Relaxed point defects in SnO2 (Pnma)

Each is one defect in a periodic cell, named by the atoms that it adds and removes. Nearby atoms may have rearranged, and its site needn't be the most stable one. Unless it was free, the lattice is the bulk crystal's, which may come from another functional.

One O vacancy (O47Sn24, charge +2), loosely relaxed in r2SCAN:
71
Lattice="0 0 -9.8265 -10.059 0 0 0 9.5831 -4.9132" pbc="T T T"
O -2.34 8.798 -14.094
O -4.759 7.196 -13.321
O -7.407 8.801 -12.887
Sn -3.649 5.593 -12.562
Sn -3.697 8.785 -12.543
Sn -6.378 7.172 -11.966
O -2.67 3.947 -11.659
O -2.68 7.193 -11.674
O -5.282 5.573 -11.236
O -5.329 8.782 -11.206
O -0.267 5.571 -10.874
O -0.27 8.798 -10.909
O -0.218 2.244 -10.662
O -7.683 4.088 -10.503
O -7.719 7.21 -10.435
Sn -1.567 0.801 -10.189
Sn -1.357 3.993 -10.083
Sn -1.358 7.19 -10.136
Sn -8.539 2.533 -9.619
Sn -8.705 5.642 -9.526
Sn -8.719 8.798 -9.539
O -2.34 2.385 -9.178
O -2.319 5.59 -9.195
O -2.344 8.781 -9.237
O -9.737 3.987 -8.785
O -9.808 7.21 -8.769
O -4.743 7.163 -8.469
O -4.773 0.8 -8.41
O -4.759 3.986 -8.408
O -7.408 2.377 -7.974
O -7.357 5.575 -8.007
O -7.419 8.784 -7.95
Sn -3.647 5.59 -7.65
Sn -3.706 8.771 -7.738
Sn -3.697 2.398 -7.629
Sn -6.388 0.799 -7.051
Sn -6.378 4.006 -7.054
Sn -6.361 7.169 -7.142
O -2.695 0.799 -6.761
O -2.679 3.99 -6.76
O -2.669 7.235 -6.746
O -5.32 8.786 -6.352
O -5.328 2.397 -6.293
O -5.281 5.604 -6.324
O -0.271 2.385 -5.992
O -0.269 5.611 -5.96
O -0.218 8.941 -5.746
O -7.682 7.09 -5.591
O -7.731 0.798 -5.525
O -7.719 3.968 -5.522
Sn -1.369 0.799 -5.21
Sn -1.358 3.992 -5.219
Sn -1.358 7.189 -5.167
Sn -8.538 8.645 -4.706
Sn -8.718 2.381 -4.624
Sn -8.705 5.537 -4.613
O -2.345 2.4 -4.323
O -2.32 5.593 -4.28
O -9.812 0.797 -3.852
O -9.807 3.969 -3.854
O -9.737 7.192 -3.872
O -4.79 0.799 -3.561
O -4.743 4.018 -3.555
O -7.357 5.604 -3.094
O -7.418 2.393 -3.036
Sn -3.706 2.409 -2.822
Sn -6.396 0.797 -2.199
Sn -6.362 4.009 -2.229
O -2.729 0.798 -1.937
O -5.321 2.391 -1.438
O -7.77 0.798 -0.537

One interstitial Sn atom (O48Sn25, charge +4), loosely relaxed in r2SCAN:
73
Lattice="0 0 -9.8265 -10.059 0 0 0 9.5831 -4.9132" pbc="T T T"
Sn -8.68 8.784 -14.323
O -2.411 8.8 -14.239
O -4.813 7.182 -13.346
O -7.348 8.836 -12.757
Sn -3.668 5.571 -12.662
Sn -3.641 8.712 -12.644
Sn -6.375 7.183 -11.913
O -2.693 3.956 -11.779
O -2.652 7.141 -11.76
O -5.297 5.516 -11.288
O -5.174 8.77 -11.217
O -0.284 2.393 -10.902
O -0.198 5.54 -10.856
O -0.226 8.757 -10.91
O -7.429 0.982 -10.263
O -7.43 3.806 -10.264
O -7.666 7.159 -10.325
Sn -1.398 0.791 -10.19
Sn -1.397 3.995 -10.192
Sn -1.343 7.156 -10.193
Sn -8.859 2.393 -9.48
Sn -5.877 2.394 -9.493
Sn -8.765 8.741 -9.479
Sn -8.679 5.587 -9.41
O -2.411 5.569 -9.326
O -2.362 8.763 -9.311
O -2.382 2.394 -9.233
O -9.802 0.791 -8.747
O -9.801 3.996 -8.747
O -9.842 7.152 -8.749
O -4.847 0.968 -8.429
O -4.848 3.82 -8.429
O -4.814 7.189 -8.432
O -7.258 2.393 -7.94
O -7.48 8.728 -7.9
O -7.348 5.533 -7.843
Sn -3.641 5.657 -7.733
Sn -3.668 8.799 -7.747
Sn -3.506 2.393 -7.492
Sn -6.376 7.188 -6.999
O -2.661 0.707 -6.838
Sn -6.341 0.752 -6.783
Sn -6.341 4.035 -6.781
O -2.661 4.079 -6.838
O -2.652 7.229 -6.847
O -5.298 8.855 -6.375
O -5.173 5.599 -6.304
O -5.222 2.393 -6.201
O -0.249 2.394 -5.999
O -0.226 5.615 -5.998
O -0.199 8.831 -5.942
O -7.666 7.212 -5.411
O -7.697 0.803 -5.335
Sn -1.332 0.754 -5.264
O -7.698 3.985 -5.336
Sn -1.332 4.032 -5.266
Sn -1.343 7.214 -5.279
Sn -8.765 5.63 -4.567
Sn -8.808 2.394 -4.537
O -2.398 2.393 -4.536
O -2.362 5.607 -4.398
O -9.859 0.777 -3.836
O -9.859 4.01 -3.836
O -9.842 7.218 -3.836
O -4.792 0.828 -3.607
O -4.792 3.959 -3.607
O -7.438 2.394 -3.011
O -7.481 5.643 -2.987
Sn -3.608 2.393 -2.941
Sn -6.44 0.741 -2.356
Sn -6.44 4.048 -2.355
O -2.693 0.831 -1.952
O -5.258 2.393 -1.509

One Sn vacancy (O48Sn23, charge -4), loosely relaxed in r2SCAN:
71
Lattice="0 0 -9.8265 -10.059 0 0 0 9.5831 -4.9132" pbc="T T T"
O -2.351 8.769 -14.135
O -4.76 7.221 -13.305
O -7.363 8.771 -12.937
Sn -3.662 5.608 -12.58
Sn -3.64 8.83 -12.512
Sn -6.392 7.199 -11.957
O -2.69 7.176 -11.674
O -2.758 4.019 -11.605
O -5.304 5.589 -11.222
O -5.326 8.79 -11.205
O -0.079 8.563 -10.983
O -0.294 2.407 -10.877
O -0.285 5.589 -10.865
O -7.73 4.002 -10.469
O -7.664 7.173 -10.384
Sn -1.392 0.801 -10.121
Sn -1.379 4.021 -10.112
Sn -1.339 7.303 -10.118
Sn -8.711 2.405 -9.555
Sn -8.717 5.619 -9.537
Sn -8.809 8.841 -9.534
O -2.352 2.415 -9.222
O -2.326 5.6 -9.194
O -2.392 8.66 -9.179
O -9.78 0.8 -8.808
O -9.78 3.995 -8.788
O -9.768 7.151 -8.693
O -4.839 0.801 -8.44
O -4.76 3.963 -8.395
O -4.787 7.138 -8.434
O -7.363 2.412 -8.025
O -7.367 5.557 -7.987
O -7.327 8.746 -8.036
Sn -3.663 5.576 -7.67
Sn -3.658 8.782 -7.724
Sn -3.641 2.355 -7.6
Sn -6.405 0.801 -7.087
Sn -6.389 7.183 -7.105
Sn -6.392 3.984 -7.046
O -2.688 0.801 -6.833
O -2.69 4.008 -6.761
O -2.76 7.164 -6.691
O -5.301 8.79 -6.359
O -5.326 2.394 -6.293
O -5.303 5.593 -6.309
O -0.079 2.618 -6.072
O -0.286 5.595 -5.954
O -0.295 8.776 -5.962
O -7.707 0.802 -5.568
O -7.731 7.181 -5.555
O -7.664 4.011 -5.474
Sn -1.337 3.88 -5.207
Sn -1.381 7.16 -5.199
Sn -8.811 2.345 -4.619
Sn -8.719 5.561 -4.626
Sn -8.711 8.778 -4.64
O -2.393 2.523 -4.267
O -2.327 5.581 -4.281
O -9.78 7.187 -3.875
O -9.769 4.032 -3.777
O -9.519 0.8 -3.602
O -4.778 0.8 -3.544
O -4.786 4.047 -3.521
O -7.327 2.439 -3.124
O -7.367 5.627 -3.075
Sn -3.658 2.402 -2.811
Sn -6.414 0.802 -2.241
Sn -6.389 4.001 -2.194
O -2.756 0.8 -1.797
O -5.3 2.394 -1.445
O -7.722 0.8 -0.647

One interstitial O atom (O49Sn24, charge -2), loosely relaxed in r2SCAN:
73
Lattice="0 0 -9.8265 -10.059 0 0 0 9.5831 -4.9132" pbc="T T T"
O -2.243 8.783 -14.014
O -4.68 7.177 -13.348
O -7.309 8.803 -13.063
Sn -3.657 5.583 -12.507
Sn -3.649 8.796 -12.523
Sn -6.361 7.228 -12.053
O -2.716 3.984 -11.552
O -2.732 7.188 -11.554
O -5.34 5.581 -11.265
O -5.331 8.823 -11.31
O -0.315 5.595 -10.91
O -0.302 8.771 -10.876
O -0.239 2.394 -10.816
O -7.847 4.011 -10.677
O -7.743 7.19 -10.561
Sn -1.308 0.809 -10.063
Sn -1.308 3.977 -10.062
Sn -1.347 7.186 -10.063
Sn -8.667 5.586 -9.671
Sn -8.673 8.772 -9.576
Sn -8.562 2.394 -9.442
O -2.239 2.393 -9.093
O -2.241 5.587 -9.1
O -2.254 8.784 -9.08
O -6.621 2.399 -8.866
O -9.698 0.762 -8.786
O -9.697 4.023 -8.785
O -9.73 7.163 -8.803
O -4.621 0.775 -8.455
O -4.618 4.013 -8.455
O -4.679 7.193 -8.434
O -7.307 5.568 -8.154
O -7.351 8.707 -8.032
Sn -3.651 2.393 -7.621
Sn -3.647 5.574 -7.609
Sn -3.657 8.787 -7.594
Sn -6.461 0.895 -7.258
Sn -6.46 3.893 -7.261
O -8.056 2.387 -7.051
Sn -6.361 7.141 -7.141
O -2.721 0.79 -6.628
O -2.72 3.996 -6.627
O -2.731 7.183 -6.64
O -5.319 2.394 -6.382
O -5.331 5.545 -6.398
O -5.34 8.787 -6.353
O -0.415 2.394 -6.022
O -0.303 5.601 -5.963
O -0.314 8.776 -5.997
O -7.742 7.179 -5.647
O -7.497 0.593 -5.46
O -7.506 4.194 -5.472
Sn -1.338 0.807 -5.14
Sn -1.337 3.98 -5.138
Sn -1.347 7.185 -5.149
Sn -8.553 2.394 -5.015
Sn -8.666 8.783 -4.758
Sn -8.674 5.599 -4.663
O -2.283 2.393 -4.161
O -2.254 5.587 -4.166
O -9.676 0.859 -3.981
O -9.675 3.928 -3.98
O -9.729 7.207 -3.889
O -4.69 0.779 -3.526
O -4.69 4.009 -3.526
O -7.298 2.394 -3.303
O -7.345 5.663 -3.125
Sn -3.673 2.394 -2.694
Sn -6.428 0.798 -2.303
Sn -6.428 3.989 -2.302
O -2.717 0.803 -1.725
O -5.355 2.393 -1.495
O -7.842 0.777 -0.846
